Relaxed structures: R-3m RbErO2(0001) on Fd-3m ZnRh2O4(111)

6 cells of RbErO2(0001) on 2 of ZnRh2O4(111), with [1-100] along [1-10]; the film is strained by +1.4% and +1.4% in the plane and −0.8% along its normal. The learned potential PET-MAD placed the film on the substrate, for up to three pairs of terminations. DFT then relaxed up to 6 Å on each side of the interface, with the rest of the substrate held and the rest of the film rigid, and the same atoms of each slab alone.

The interface (18 Er, 116 O, 18 Rb, 40 Rh and 20 Zn atoms), relaxed in r2SCAN+rVV10:
212
Lattice="-3.0072 5.2085 0 -9.0215 -5.2085 0 0 0 57.6" pbc="T T F"
Rh -3.06 5.176 6.614
Zn -8.978 -1.714 7.757
Zn -6.087 3.428 7.827
O -9.037 -3.63 7.874
O -10.666 -0.806 7.874
O -4.386 4.411 7.908
O -7.41 -0.807 7.998
O -4.621 -0.787 8.002
O -5.997 1.598 8.004
O -9.022 1.732 8.086
O -3.004 1.735 8.085
Rh -6.011 -1.728 9.075
Rh -10.523 0.867 9.079
Rh -7.507 0.865 9.076
Rh -4.516 0.862 9.085
Rh -1.513 0.866 9.097
Rh -3.011 3.463 9.093
O -6.012 -0.001 10.209
O -3.01 5.205 10.202
O -7.411 -2.695 10.269
O -4.623 -2.669 10.28
O -9.046 0.136 10.27
O -2.985 0.137 10.286
O -1.628 2.533 10.27
O -4.379 2.554 10.285
Zn -9.013 -1.734 10.949
Zn -6.02 3.466 10.947
Rh -9.018 1.737 11.54
Rh -3.01 1.734 11.551
Zn -6.014 0 12.163
Zn 0 0 12.163
O -7.402 -4.273 12.824
O -6.014 -1.87 12.824
O -7.634 0.935 12.824
O -4.395 0.935 12.824
O -1.62 0.935 12.824
O -3.007 3.338 12.824
O -9.021 -1.736 12.919
O -3.007 -1.736 12.919
Rh -7.518 -2.604 14.004
Rh -4.511 -2.604 14.004
Rh -9.021 0 14.004
Rh -3.007 0 14.004
Rh -4.511 2.604 14.004
Rh -1.504 2.604 14.004
O -6.014 -3.472 15.09
O -3.007 1.736 15.09
O -9.021 -3.338 15.185
O -10.409 -0.935 15.185
O -7.634 -0.935 15.185
O -4.395 -0.935 15.185
O -1.62 -0.935 15.185
O -6.014 1.87 15.185
Zn -6.014 0 15.846
Zn 0 0 15.846
Rh -9.021 -1.736 16.46
Rh -3.007 -1.736 16.46
Zn -6.014 -3.472 17.074
Zn -3.007 1.736 17.074
O -10.409 -2.537 17.735
O -7.634 -2.537 17.735
O -4.395 -2.537 17.735
O -9.021 -0.134 17.735
O -3.007 -0.134 17.735
O -4.627 2.671 17.735
O -6.014 0 17.829
O 0 0 17.829
Rh -9.021 -3.472 18.915
Rh -10.525 -0.868 18.915
Rh -7.518 -0.868 18.915
Rh -4.511 -0.868 18.915
Rh -1.504 -0.868 18.915
Rh -6.014 1.736 18.915
O -9.021 -1.736 20.001
O -3.007 -1.736 20.001
O -7.634 -4.407 20.095
O -6.014 -1.602 20.095
O -7.402 0.801 20.095
O -4.627 0.801 20.095
O -1.388 0.801 20.095
O -3.007 3.606 20.095
Zn -6.014 -3.472 20.757
Zn -3.007 1.736 20.757
Rh -6.014 0 21.37
Rh 0 0 21.37
Zn -9.021 -1.736 21.984
Zn -3.007 -1.736 21.984
O -9.021 -3.606 22.645
O -10.641 -0.801 22.645
O -7.402 -0.801 22.645
O -4.627 -0.801 22.645
O -1.388 -0.801 22.645
O -6.014 1.602 22.645
O -6.014 -3.472 22.74
O -3.007 1.736 22.74
Rh -7.518 -4.34 23.826
Rh -6.014 -1.736 23.826
Rh -7.518 0.868 23.826
Rh -4.511 0.868 23.826
Rh -1.504 0.868 23.826
Rh -3.007 3.472 23.826
O -6.014 0 24.911
O 0 0 24.911
O -7.402 -2.671 25.006
O -4.627 -2.671 25.006
O -9.021 0.134 25.006
O -3.007 0.134 25.006
O -4.395 2.537 25.006
O -1.62 2.537 25.006
Zn -9.027 -1.734 25.703
Zn -3.008 -1.734 25.659
Rh -6.024 -3.473 26.282
Rh -3.011 1.745 26.285
Zn -6.036 0.02 26.861
Zn -0.023 0.011 26.863
O -6.106 -1.857 27.529
O -4.439 0.973 27.516
O -3.025 3.353 27.547
O -7.422 -4.235 27.569
O -3.047 -1.705 27.604
O -7.653 0.903 27.573
O -1.595 0.971 27.593
O -9.073 -1.71 27.692
Rh -4.562 -2.573 28.686
Rh -3.066 0.03 28.71
Rh -4.57 2.635 28.729
Rh -7.561 -2.571 28.771
Rh -9.09 0.019 28.784
Rh -1.567 2.672 28.795
O -6.029 -3.414 29.739
O -4.542 -0.867 29.672
O -3.085 1.739 29.749
O -1.691 -0.897 29.831
Zn -0.142 0.113 29.829
O -6.093 1.903 29.795
O -10.548 -0.828 29.852
Zn -6.125 0.061 29.891
O -9.086 -3.22 30.007
O -7.734 -0.954 30.023
Rh -8.185 -2.256 31.598
Rb -3.545 -1.613 32.018
Rb -9.138 0.568 32.067
Rb -2.875 3.033 32.08
O -8.001 -1.897 33.416
O -10.87 -0.142 34.074
O -4.8 -0.113 34.139
O -1.877 1.628 34.141
O -7.818 1.667 34.116
O -4.834 3.356 34.171
Er -6.801 -3.672 35.15
Er -9.957 -1.866 35.135
Er -0.852 -0.09 35.083
Er -6.757 -0.004 35.09
Er -3.842 -1.821 35.197
Er -3.841 1.609 35.153
O -8.788 -3.509 36.187
O -5.949 -1.849 36.196
O -8.83 -0.13 36.168
O -2.832 -0.11 36.333
O -5.878 1.58 36.302
O -2.791 3.383 36.296
Rb -7.847 -1.84 38.344
Rb -10.854 -0.104 38.344
Rb -4.84 -0.104 38.344
Rb -7.847 1.632 38.344
Rb -1.833 1.633 38.344
Rb -4.84 3.369 38.344
O -6.845 -3.576 40.438
O -9.852 -1.84 40.438
O -3.837 -1.84 40.438
O -6.845 -0.104 40.438
O -0.83 -0.104 40.438
O -3.837 1.632 40.438
Er -8.849 -3.576 41.551
Er -5.842 -1.84 41.551
Er -8.849 -0.104 41.551
Er -2.835 -0.104 41.551
Er -5.842 1.632 41.551
Er -2.835 3.369 41.551
O -7.847 -1.84 42.663
O -10.854 -0.104 42.663
O -4.84 -0.104 42.663
O -7.847 1.632 42.663
O -1.833 1.632 42.663
O -4.84 3.369 42.663
Rb -6.845 -3.576 44.757
Rb -9.852 -1.84 44.757
Rb -3.838 -1.84 44.757
Rb -6.845 -0.104 44.757
Rb -0.831 -0.104 44.757
Rb -3.838 1.632 44.757
O -8.837 -0.134 46.804
O -5.83 1.602 46.804
O -2.823 3.338 46.804
O -8.871 -3.546 46.855
O -5.864 -1.809 46.855
O -2.857 -0.073 46.855
Er -10.863 -0.096 47.923
Er -7.855 1.641 47.923
Er -4.848 3.377 47.923
Er -7.842 -1.855 48.069
Er -4.835 -0.119 48.069
Er -1.828 1.617 48.069
O -6.821 -3.624 49.052
O -3.814 -1.888 49.052
O -0.807 -0.152 49.052
O -9.891 -1.779 49.163
O -6.883 -0.043 49.163
O -3.876 1.693 49.163
Rb -8.926 0.024 50.995
Rb -5.919 1.76 50.995
Rb -2.912 3.496 50.995

The strained slab of R-3m RbErO2(0001) alone (18 Er, 36 O and 18 Rb atoms), relaxed in r2SCAN+rVV10:
72
Lattice="-3.0072 5.2085 0 -9.0215 -5.2085 0 0 0 32" pbc="T T F"
Rb -3.934 -1.595 6.639
Rb -8.69 -0.086 6.674
Rb -2.868 3.277 6.674
O -10.809 -0.11 8.434
O -7.847 -1.733 8.532
O -7.817 1.7 8.481
O -1.864 1.722 8.531
O -4.851 3.411 8.481
O -4.804 -0.095 8.577
Er -6.849 -3.501 9.541
Er -0.832 -0.028 9.541
Er -9.839 -1.79 9.642
Er -6.81 -0.053 9.6
Er -3.837 1.663 9.6
Er -3.82 -1.801 9.731
O -8.828 -3.543 10.684
O -5.839 -1.807 10.741
O -2.804 -0.055 10.741
O -8.847 -0.023 10.717
O -2.845 3.442 10.717
O -5.828 1.678 10.763
Rb -7.837 -1.788 12.821
Rb -10.845 -0.052 12.821
Rb -4.83 -0.052 12.821
Rb -7.837 1.684 12.821
Rb -1.823 1.684 12.821
Rb -4.83 3.42 12.821
O -6.835 -3.524 14.915
O -9.842 -1.788 14.915
O -3.828 -1.788 14.915
O -6.835 -0.052 14.915
O -0.82 -0.052 14.915
O -3.828 1.684 14.915
Er -8.839 -3.524 16.027
Er -5.832 -1.788 16.027
Er -8.839 -0.052 16.027
Er -2.825 -0.052 16.027
Er -5.832 1.684 16.027
Er -2.825 3.42 16.027
O -7.837 -1.788 17.14
O -10.845 -0.052 17.14
O -4.83 -0.052 17.14
O -7.837 1.684 17.14
O -1.823 1.684 17.14
O -4.83 3.42 17.14
Rb -6.835 -3.524 19.233
Rb -9.842 -1.788 19.233
Rb -3.828 -1.788 19.233
Rb -6.835 -0.052 19.233
Rb -0.821 -0.052 19.233
Rb -3.828 1.684 19.233
O -8.861 -3.494 21.332
O -5.854 -1.757 21.332
O -8.828 -0.083 21.28
O -2.847 -0.021 21.332
O -5.82 1.654 21.28
O -2.813 3.39 21.28
Er -10.853 -0.044 22.399
Er -7.845 1.692 22.399
Er -4.838 3.429 22.399
Er -7.832 -1.803 22.546
Er -4.825 -0.067 22.546
Er -1.818 1.669 22.546
O -6.811 -3.573 23.529
O -3.804 -1.837 23.529
O -0.797 -0.1 23.529
O -9.881 -1.727 23.639
O -6.874 0.009 23.639
O -3.866 1.745 23.639
Rb -8.916 0.076 25.472
Rb -5.909 1.812 25.472
Rb -2.902 3.548 25.472
